Computed properties of CsRbMgSe2 (P-4m2)

CsRbMgSe2 was derived from CsKMgTe2 (P-4m2; itself a randomly generated crystal) by replacing Te by Se, then replacing K by Rb.

PBEsol: plane-wave DFT (VASP), gave the structure
HSE06@PBE: hybrid DFT (GPAW), at the PBEsol geometry
PET-OMat-S+D3(BJ): machine-learned potential, relaxed for itself
r2SCAN: meta-GGA DFT (GPAW), relaxed for itself

Computing times, on virtual CPUs of a shared Intel Xeon server
Method | k-points | One run
PBEsol (VASP) | 5×5×3 | not given
r2SCAN (GPAW) | 5×5×3 | 77 s on 2 CPUs
HSE06@PBE (GPAW) | 3×3×2 | 33 s on 2 CPUs
PET-OMat-S+D3(BJ) | n/a | under 1 s on 1 CPU
One run is the wall time to compute the 5-atom cell from scratch, at fixed geometry with those k-points, plus any analysis of its bands, orbitals and charges, which differs between methods.

A machine-learned potential finds that this structure, once disturbed, distorts and gains at least 297 meV per atom.

data_CsRbMgSe2
_symmetry_space_group_name_H-M 'P-4m2'
_symmetry_Int_Tables_number 115
_cell_length_a 4.914
_cell_length_b 4.914
_cell_length_c 7.153
_cell_angle_alpha 90
_cell_angle_beta 90
_cell_angle_gamma 90
loop_
_atom_site_label
_atom_site_fract_x
_atom_site_fract_y
_atom_site_fract_z
Mg1 0 0 0
Rb1 0.5 0.5 0.5
Se1 0.5 0 0.1774
Cs1 0 0 0.5

At 0 K, PBEsol finds no imaginary vibration at the zone centre, though PET-OMat-S+D3(BJ) finds a vibration that is very soft or unstable.

Property | Method and value
Band gap (eV) | PBEsol gives 1.29, HSE06@PBE gives 2.29, r2SCAN gives 1.84
Formation energy (eV/atom) | PBEsol gives −0.822, PET-OMat-S+D3(BJ) gives −0.829, r2SCAN gives −1.005
Volume per atom (Å³) | PBEsol gives 34.54, PET-OMat-S+D3(BJ) gives 34.63, r2SCAN gives 35.49
Mean static permittivity | PBEsol gives 9.2
Bulk modulus (GPa) | PBEsol gives 25, PET-OMat-S+D3(BJ) gives 25
Harmonic-mean electron mass (m_e) | PBEsol gives 0.304

In PBEsol the gap is indirect; the valence edge is mainly Se p; the conduction edge is mainly Se s and Mg s.